Relaxed surfaces of Cu3PSe2S2 (Pmn21)

Miller indices refer to the conventional cell with roughly a = 7.4 Å, b = 6.6 Å, c = 6.3 Å. A slab's termination, or an adsorbate's site, needn't be the most stable one. Unless it was free, the lattice is the bulk crystal's, which may come from another functional.

A (110) slab (18 Cu, 6 P, 12 S and 12 Se atoms), relaxed in r2SCAN+rVV10:
48
Lattice="6.2155 0 0 0 9.784 0 0 0 27.9546" pbc="T T F"
Se 2.405 9.353 7.047
S 5.543 6.768 7.659
Cu 0.278 8.77 7.848
Cu 3.498 7.508 7.969
Se 5.376 0.945 8.418
S 2.476 2.767 8.427
P 3.116 0.84 8.741
Cu 0.417 2.754 9.174
Se 2.254 6.199 9.456
P 0.004 6.273 9.548
Cu 3.243 4.122 10.047
S 5.468 4.369 10.051
Cu 0.213 0.217 10.479
S 2.474 0.127 10.633
Cu 3.135 7.733 11.072
Se 5.533 7.8 11.053
Cu 6.194 3.505 12.038
Se 2.374 3.636 12.199
S 5.579 1.333 12.334
Cu 3.343 1.413 12.264
S 2.473 7.046 13.214
Cu 0.229 7.179 13.173
P 3.153 5.112 13.695
Se 5.397 5.1 13.659
P 0.046 0.724 14.26
Se 2.29 0.736 14.296
S 5.58 8.574 14.74
Cu 3.336 8.441 14.781
S 2.471 4.503 15.62
Cu 0.235 4.423 15.691
Se 5.482 2.2 15.755
Cu 3.087 2.331 15.916
Se 2.426 7.82 16.902
Cu 0.027 7.887 16.883
S 5.582 5.709 17.322
Cu 3.321 5.619 17.475
S 2.36 1.467 17.903
Cu 0.135 1.714 17.907
P 3.111 9.347 18.407
Se 5.362 9.421 18.499
Cu 3.525 3.082 18.781
P 0.008 4.996 19.213
S 5.583 3.069 19.528
Se 2.269 4.891 19.537
Cu 0.391 8.112 19.985
Cu 3.386 6.85 20.106
S 2.435 8.852 20.296
Se 5.512 6.267 20.907

A (010) slab (12 Cu, 4 P, 8 S and 8 Se atoms), relaxed in r2SCAN+rVV10:
32
Lattice="6.2155 0 0 0 7.3308 0 0 0 25.0247" pbc="T T F"
S 5.626 1.977 6.98
S 5.626 5.354 6.98
Cu 3.61 1.71 7.745
Cu 3.61 5.621 7.745
Se 2.297 3.665 7.896
P 0.039 3.665 8.047
Cu 5.905 0 8.082
Se 2.209 0 8.46
Cu 3.119 3.665 10.171
Se 5.528 3.665 10.191
Se 5.381 0 10.436
P 3.131 0 10.51
S 2.484 1.766 11.459
Cu 0.242 1.861 11.471
Cu 0.242 5.47 11.471
S 2.484 5.564 11.459
Cu 3.349 1.805 13.554
S 5.591 1.899 13.566
S 5.591 5.432 13.566
Cu 3.349 5.526 13.554
P 0.024 3.665 14.515
Se 2.273 3.665 14.589
Se 2.42 0 14.834
Cu 0.011 0 14.853
Se 5.317 3.665 16.564
Cu 2.797 3.665 16.942
P 3.146 0 16.978
Se 5.405 0 17.129
Cu 0.503 1.956 17.28
Cu 0.503 5.375 17.28
S 2.518 1.688 18.044
S 2.518 5.643 18.044

A (210) slab (24 Cu, 8 P, 16 S and 16 Se atoms), relaxed in r2SCAN+rVV10:
64
Lattice="6.2155 0 0 0 14.889 0 0 0 24.927" pbc="T T F"
S 2.534 14.004 6.884
P 6.14 10.067 6.978
Se 2.161 10.207 6.974
Se 2.507 2.816 7.106
S 2.468 6.368 7.28
Cu 0.601 13.74 7.753
Cu 0.337 2.664 7.931
Se 5.413 4.686 7.893
Cu 0.426 6.685 8.018
Cu 3.377 0.737 8.108
Cu 3.173 8.388 8.111
Se 5.347 11.981 8.057
P 3.151 4.651 8.22
Cu 2.871 12.244 8.184
S 5.437 8.489 8.264
S 5.618 0.699 8.415
Cu 0.243 4.697 10.08
S 2.515 4.653 10.241
Cu 0.165 12.134 10.206
Se 2.35 0.815 10.34
P 0.098 0.775 10.405
Cu 6.19 8.329 10.397
Se 2.373 8.481 10.414
S 2.422 12.001 10.444
Se 5.584 2.727 11.274
Cu 3.332 6.478 11.315
Cu 3.193 2.786 11.368
S 5.578 6.372 11.419
Cu 3.337 13.836 11.413
S 5.597 13.939 11.385
P 3.134 10.308 11.481
Se 5.396 10.332 11.466
P 0.026 6.386 13.446
S 2.49 2.755 13.542
Cu 0.229 2.858 13.514
Se 2.288 6.362 13.461
S 2.47 10.322 13.508
Cu 0.224 10.215 13.612
Cu 0.085 13.908 13.559
Se 2.476 13.967 13.653
P 3.206 1.03 14.522
S 5.53 4.693 14.483
Se 5.48 8.213 14.514
Cu 3.082 8.365 14.53
Se 5.458 0.99 14.587
Cu 3.272 4.56 14.721
S 5.623 12.041 14.686
Cu 3.351 11.997 14.847
S 2.51 1.106 16.512
Cu 5.979 4.45 16.743
S 2.33 8.204 16.663
P 0.043 12.042 16.707
Cu 0.269 1.068 16.819
Cu 0.065 8.306 16.816
Se 2.24 4.712 16.87
Cu 3.534 10.009 16.909
Se 2.306 12.007 17.034
Cu 3.445 14.03 16.996
Cu 3.709 2.954 17.174
S 5.576 10.326 17.647
Se 5.614 13.878 17.821
P 3.032 6.627 17.949
S 5.642 2.689 18.043
Se 5.268 6.486 17.953
